Relaxed crystal structures

MoBe8Si7As12P4 (P1), relaxed in r2SCAN:
{"group": "P1", "cell": {"a": 7.486, "b": 11.838, "c": 7.496, "alpha": 108.42, "beta": 89.97, "gamma": 71.66}, "sites": [["Be", "1a", 0.1816, 0.3781, 0.3179], ["Be", "1a", 0.0662, 0.1207, 0.9332], ["Be", "1a", 0.4284, 0.8844, 0.5687], ["Be", "1a", 0.3187, 0.6245, 0.1827], ["Be", "1a", 0.6796, 0.3804, 0.8177], ["Be", "1a", 0.5706, 0.1209, 0.4272], ["Be", "1a", 0.9332, 0.8745, 0.065], ["Be", "1a", 0.8123, 0.6261, 0.6794], ["Mo", "1a", 0.1795, 0.3803, 0.7996], ["Si", "1a", 0.0498, 0.1223, 0.4287], ["Si", "1a", 0.4316, 0.8779, 0.0527], ["Si", "1a", 0.3037, 0.6273, 0.6774], ["Si", "1a", 0.6816, 0.378, 0.3025], ["Si", "1a", 0.5568, 0.1221, 0.9331], ["Si", "1a", 0.9315, 0.8782, 0.5522], ["Si", "1a", 0.7998, 0.6257, 0.1858], ["As", "1a", 0.8805, -0.0028, 0.879], ["As", "1a", 0.513, 0.2452, 0.7347], ["As", "1a", 0.9816, 0.245, 0.7507], ["As", "1a", 0.1246, 0.5052, 0.138], ["As", "1a", 0.7531, 0.7497, 0.9864], ["As", "1a", 0.2386, 0.7495, 0.0016], ["As", "1a", 0.3764, 0.0027, 0.3765], ["As", "1a", 0.0033, 0.251, 0.2366], ["As", "1a", 0.4873, 0.251, 0.2543], ["As", "1a", 0.6277, 0.5013, 0.6267], ["As", "1a", 0.2552, 0.7556, 0.4855], ["As", "1a", 0.7309, 0.7552, 0.5061], ["P", "1a", 0.8653, -0.0026, 0.3595], ["P", "1a", 0.1108, 0.5099, 0.6072], ["P", "1a", 0.3646, 0.0019, 0.8666], ["P", "1a", 0.6144, 0.5009, 0.1153]]}

VBe8Si7As12P4 (P1), relaxed in r2SCAN:
{"group": "P1", "cell": {"a": 7.463, "b": 11.837, "c": 7.48, "alpha": 108.39, "beta": 90, "gamma": 71.72}, "sites": [["Be", "1a", 0.1816, 0.3781, 0.3179], ["Be", "1a", 0.0657, 0.1206, 0.932], ["Be", "1a", 0.4286, 0.8833, 0.5677], ["Be", "1a", 0.3175, 0.6236, 0.1818], ["Be", "1a", 0.6795, 0.3798, 0.8165], ["Be", "1a", 0.5704, 0.1207, 0.4273], ["Be", "1a", 0.9328, 0.8747, 0.0648], ["Be", "1a", 0.8135, 0.6255, 0.6792], ["V", "1a", 0.1798, 0.3799, 0.7993], ["Si", "1a", 0.0504, 0.1225, 0.4284], ["Si", "1a", 0.4313, 0.8776, 0.052], ["Si", "1a", 0.3041, 0.6265, 0.6774], ["Si", "1a", 0.6816, 0.3776, 0.3019], ["Si", "1a", 0.5561, 0.122, 0.9328], ["Si", "1a", 0.9314, 0.8778, 0.5517], ["Si", "1a", 0.7996, 0.6249, 0.1844], ["As", "1a", 0.8801, -0.0028, 0.8785], ["As", "1a", 0.5057, 0.2452, 0.7349], ["As", "1a", 0.9883, 0.2454, 0.7497], ["As", "1a", 0.1235, 0.5037, 0.1303], ["As", "1a", 0.7529, 0.7496, 0.986], ["As", "1a", 0.2383, 0.7493, 0.0014], ["As", "1a", 0.3768, 0.002, 0.3758], ["As", "1a", 0.0035, 0.2508, 0.2354], ["As", "1a", 0.487, 0.2507, 0.2544], ["As", "1a", 0.6286, 0.501, 0.6264], ["As", "1a", 0.2552, 0.7545, 0.4847], ["As", "1a", 0.7313, 0.7543, 0.5052], ["P", "1a", 0.8653, -0.0023, 0.3595], ["P", "1a", 0.1123, 0.5087, 0.6117], ["P", "1a", 0.3642, 0.0014, 0.8656], ["P", "1a", 0.6134, 0.5003, 0.1141]]}

VBe8Si7As12P4 (P1), relaxed in r2SCANh:
{"group": "P1", "cell": {"a": 7.481, "b": 11.799, "c": 7.457, "alpha": 108.43, "beta": 90.09, "gamma": 71.56}, "sites": [["Be", "1a", 0.1816, 0.3781, 0.3179], ["Be", "1a", 0.0649, 0.121, 0.933], ["Be", "1a", 0.4284, 0.8838, 0.5682], ["Be", "1a", 0.3165, 0.6244, 0.1827], ["Be", "1a", 0.6788, 0.381, 0.8174], ["Be", "1a", 0.57, 0.1213, 0.4277], ["Be", "1a", 0.9326, 0.8751, 0.0653], ["Be", "1a", 0.8133, 0.6262, 0.6798], ["V", "1a", 0.1787, 0.3815, 0.8004], ["Si", "1a", 0.0506, 0.1233, 0.4293], ["Si", "1a", 0.431, 0.8784, 0.0529], ["Si", "1a", 0.3036, 0.6277, 0.6781], ["Si", "1a", 0.6812, 0.3786, 0.303], ["Si", "1a", 0.5554, 0.123, 0.9335], ["Si", "1a", 0.9308, 0.879, 0.5529], ["Si", "1a", 0.7995, 0.6261, 0.1859], ["As", "1a", 0.8787, -0.0018, 0.8797], ["As", "1a", 0.5054, 0.2462, 0.7354], ["As", "1a", 0.9876, 0.2462, 0.7511], ["As", "1a", 0.1222, 0.5054, 0.1328], ["As", "1a", 0.7522, 0.7507, 0.987], ["As", "1a", 0.2379, 0.7506, 0.0025], ["As", "1a", 0.3764, 0.003, 0.3766], ["As", "1a", 0.0024, 0.2519, 0.2365], ["As", "1a", 0.4872, 0.2518, 0.2551], ["As", "1a", 0.6275, 0.5023, 0.6273], ["As", "1a", 0.2537, 0.756, 0.4859], ["As", "1a", 0.7313, 0.7558, 0.5065], ["P", "1a", 0.8653, -0.0012, 0.3602], ["P", "1a", 0.1119, 0.5103, 0.6115], ["P", "1a", 0.3635, 0.0026, 0.8665], ["P", "1a", 0.613, 0.5017, 0.1155]]}

WBe8Si7As12P4 (P1), relaxed in r2SCAN:
{"group": "P1", "cell": {"a": 7.489, "b": 11.832, "c": 7.497, "alpha": 108.4, "beta": 89.97, "gamma": 71.65}, "sites": [["Be", "1a", 0.1816, 0.3781, 0.3179], ["Be", "1a", 0.0661, 0.1209, 0.9327], ["Be", "1a", 0.4285, 0.8843, 0.5685], ["Be", "1a", 0.3189, 0.6246, 0.1826], ["Be", "1a", 0.6795, 0.3805, 0.8172], ["Be", "1a", 0.5708, 0.1208, 0.4262], ["Be", "1a", 0.9333, 0.8745, 0.0644], ["Be", "1a", 0.8125, 0.6258, 0.6791], ["W", "1a", 0.18, 0.38, 0.8007], ["Si", "1a", 0.0501, 0.122, 0.4275], ["Si", "1a", 0.4316, 0.8779, 0.0522], ["Si", "1a", 0.3039, 0.6273, 0.6772], ["Si", "1a", 0.6817, 0.378, 0.3021], ["Si", "1a", 0.557, 0.122, 0.9327], ["Si", "1a", 0.9316, 0.8782, 0.5518], ["Si", "1a", 0.7992, 0.6261, 0.1857], ["As", "1a", 0.8807, -0.0027, 0.8783], ["As", "1a", 0.5123, 0.2456, 0.734], ["As", "1a", 0.982, 0.2457, 0.7497], ["As", "1a", 0.1244, 0.5051, 0.1375], ["As", "1a", 0.7531, 0.7497, 0.9859], ["As", "1a", 0.2387, 0.7495, 0.0013], ["As", "1a", 0.3766, 0.0027, 0.376], ["As", "1a", 0.0033, 0.2512, 0.236], ["As", "1a", 0.4874, 0.251, 0.2537], ["As", "1a", 0.6277, 0.5013, 0.6262], ["As", "1a", 0.2552, 0.7556, 0.4852], ["As", "1a", 0.7311, 0.7552, 0.5061], ["P", "1a", 0.8653, -0.0026, 0.3589], ["P", "1a", 0.1117, 0.5086, 0.6085], ["P", "1a", 0.3645, 0.0021, 0.8661], ["P", "1a", 0.6144, 0.501, 0.1148]]}

NiBe8Si7As12P4 (P1), relaxed in r2SCAN:
{"group": "P1", "cell": {"a": 7.431, "b": 11.76, "c": 7.458, "alpha": 108.51, "beta": 90.06, "gamma": 71.71}, "sites": [["Be", "1a", 0.1816, 0.3781, 0.3179], ["Be", "1a", 0.0674, 0.1239, 0.9318], ["Be", "1a", 0.4295, 0.8817, 0.5663], ["Be", "1a", 0.3167, 0.6224, 0.178], ["Be", "1a", 0.6793, 0.3819, 0.8172], ["Be", "1a", 0.5662, 0.1246, 0.4314], ["Be", "1a", 0.931, 0.8797, 0.0672], ["Be", "1a", 0.8173, 0.6239, 0.6795], ["Ni", "1a", 0.177, 0.386, 0.8014], ["Si", "1a", 0.0508, 0.1273, 0.4365], ["Si", "1a", 0.4315, 0.8783, 0.0519], ["Si", "1a", 0.2996, 0.6239, 0.6765], ["Si", "1a", 0.6813, 0.3788, 0.3021], ["Si", "1a", 0.5521, 0.1266, 0.9291], ["Si", "1a", 0.9309, 0.8792, 0.5517], ["Si", "1a", 0.806, 0.6233, 0.1819], ["As", "1a", 0.8783, 0.0017, 0.8777], ["As", "1a", 0.4949, 0.2544, 0.7361], ["As", "1a", 0.9909, 0.2542, 0.7588], ["As", "1a", 0.1297, 0.4981, 0.1255], ["As", "1a", 0.755, 0.7511, 0.986], ["As", "1a", 0.2355, 0.7507, 0.0012], ["As", "1a", 0.377, 0.0027, 0.3775], ["As", "1a", 0.0038, 0.2516, 0.2366], ["As", "1a", 0.4861, 0.2515, 0.2533], ["As", "1a", 0.627, 0.5025, 0.6272], ["As", "1a", 0.254, 0.7529, 0.4832], ["As", "1a", 0.7337, 0.7532, 0.5044], ["P", "1a", 0.8632, 0.0024, 0.3641], ["P", "1a", 0.1124, 0.5023, 0.6115], ["P", "1a", 0.3642, 0.0018, 0.8637], ["P", "1a", 0.6139, 0.5018, 0.1139]]}

MnBe8Si7As12P4 (P1), relaxed in r2SCAN:
{"group": "P1", "cell": {"a": 7.457, "b": 11.826, "c": 7.482, "alpha": 108.6, "beta": 90.02, "gamma": 71.71}, "sites": [["Be", "1a", 0.1816, 0.3781, 0.3179], ["Be", "1a", 0.066, 0.1214, 0.9336], ["Be", "1a", 0.4284, 0.8842, 0.5675], ["Be", "1a", 0.3177, 0.6233, 0.1801], ["Be", "1a", 0.6795, 0.3823, 0.8186], ["Be", "1a", 0.5687, 0.1231, 0.4304], ["Be", "1a", 0.9327, 0.8761, 0.0667], ["Be", "1a", 0.8145, 0.626, 0.6783], ["Mn", "1a", 0.1791, 0.3822, 0.7981], ["Si", "1a", 0.0491, 0.1253, 0.4339], ["Si", "1a", 0.4315, 0.8783, 0.0528], ["Si", "1a", 0.3016, 0.6261, 0.6757], ["Si", "1a", 0.6816, 0.3785, 0.3029], ["Si", "1a", 0.5558, 0.1239, 0.9326], ["Si", "1a", 0.9314, 0.8787, 0.5524], ["Si", "1a", 0.8032, 0.6244, 0.184], ["As", "1a", 0.8801, -0.0021, 0.8797], ["As", "1a", 0.5101, 0.2482, 0.7374], ["As", "1a", 0.9832, 0.2476, 0.7567], ["As", "1a", 0.127, 0.502, 0.1352], ["As", "1a", 0.7541, 0.7501, 0.9864], ["As", "1a", 0.2376, 0.7498, 0.0011], ["As", "1a", 0.376, 0.0038, 0.3778], ["As", "1a", 0.0035, 0.2512, 0.2376], ["As", "1a", 0.487, 0.2514, 0.2551], ["As", "1a", 0.6275, 0.5025, 0.6272], ["As", "1a", 0.2552, 0.755, 0.4843], ["As", "1a", 0.7311, 0.7552, 0.5051], ["P", "1a", 0.8644, -0.0005, 0.3621], ["P", "1a", 0.1104, 0.5089, 0.606], ["P", "1a", 0.3645, 0.0021, 0.8659], ["P", "1a", 0.6142, 0.5015, 0.1157]]}

CrBe8Si7As12P4 (P1), relaxed in r2SCAN:
{"group": "P1", "cell": {"a": 7.464, "b": 11.813, "c": 7.474, "alpha": 108.4, "beta": 89.97, "gamma": 71.69}, "sites": [["Be", "1a", 0.1816, 0.3781, 0.3179], ["Be", "1a", 0.0666, 0.1217, 0.9325], ["Be", "1a", 0.4291, 0.8824, 0.5679], ["Be", "1a", 0.3176, 0.6231, 0.1812], ["Be", "1a", 0.6796, 0.3803, 0.8179], ["Be", "1a", 0.5686, 0.1222, 0.4298], ["Be", "1a", 0.9322, 0.8763, 0.0664], ["Be", "1a", 0.8146, 0.6246, 0.6803], ["Cr", "1a", 0.1795, 0.3801, 0.8], ["Si", "1a", 0.0504, 0.1238, 0.4316], ["Si", "1a", 0.4315, 0.8779, 0.0528], ["Si", "1a", 0.3026, 0.6255, 0.6785], ["Si", "1a", 0.6816, 0.3779, 0.3027], ["Si", "1a", 0.5548, 0.1235, 0.9322], ["Si", "1a", 0.9314, 0.8781, 0.5524], ["Si", "1a", 0.8021, 0.6242, 0.184], ["As", "1a", 0.8795, -0.0013, 0.8789], ["As", "1a", 0.5068, 0.2485, 0.7363], ["As", "1a", 0.9846, 0.2482, 0.7532], ["As", "1a", 0.1262, 0.502, 0.1317], ["As", "1a", 0.7536, 0.7501, 0.9866], ["As", "1a", 0.2375, 0.7499, 0.0025], ["As", "1a", 0.3767, 0.0023, 0.3773], ["As", "1a", 0.0038, 0.2509, 0.2365], ["As", "1a", 0.4868, 0.2508, 0.2546], ["As", "1a", 0.6278, 0.5013, 0.6274], ["As", "1a", 0.2549, 0.7536, 0.4851], ["As", "1a", 0.7327, 0.7535, 0.5056], ["P", "1a", 0.8645, -0.0009, 0.3618], ["P", "1a", 0.1121, 0.5064, 0.61], ["P", "1a", 0.3644, 0.0016, 0.8656], ["P", "1a", 0.614, 0.5009, 0.115]]}

FeBe8Si7As12P4 (P1), relaxed in r2SCAN:
{"group": "P1", "cell": {"a": 7.433, "b": 11.843, "c": 7.455, "alpha": 108.33, "beta": 89.99, "gamma": 71.83}, "sites": [["Be", "1a", 0.1816, 0.3781, 0.3179], ["Be", "1a", 0.0659, 0.1209, 0.9322], ["Be", "1a", 0.4289, 0.8832, 0.568], ["Be", "1a", 0.3177, 0.6232, 0.1821], ["Be", "1a", 0.6798, 0.3812, 0.8177], ["Be", "1a", 0.5704, 0.1213, 0.4285], ["Be", "1a", 0.9331, 0.8751, 0.0656], ["Be", "1a", 0.8148, 0.625, 0.6785], ["Fe", "1a", 0.1802, 0.3803, 0.7993], ["Si", "1a", 0.0504, 0.1237, 0.4317], ["Si", "1a", 0.4318, 0.8775, 0.0523], ["Si", "1a", 0.3019, 0.625, 0.6774], ["Si", "1a", 0.6819, 0.3777, 0.3023], ["Si", "1a", 0.5557, 0.1231, 0.9315], ["Si", "1a", 0.9317, 0.8778, 0.5521], ["Si", "1a", 0.8034, 0.6241, 0.1838], ["As", "1a", 0.8802, -0.0026, 0.8791], ["As", "1a", 0.5074, 0.2467, 0.7341], ["As", "1a", 0.9867, 0.2465, 0.7536], ["As", "1a", 0.1269, 0.5028, 0.1316], ["As", "1a", 0.7542, 0.7495, 0.9855], ["As", "1a", 0.2378, 0.7492, 0.0021], ["As", "1a", 0.3773, 0.0023, 0.377], ["As", "1a", 0.0041, 0.2507, 0.2363], ["As", "1a", 0.4867, 0.2507, 0.2541], ["As", "1a", 0.6279, 0.5014, 0.6269], ["As", "1a", 0.2557, 0.7541, 0.4855], ["As", "1a", 0.7314, 0.7542, 0.5051], ["P", "1a", 0.8655, -0.0019, 0.3603], ["P", "1a", 0.1107, 0.5071, 0.6107], ["P", "1a", 0.3642, 0.0015, 0.8654], ["P", "1a", 0.6145, 0.5008, 0.1148]]}
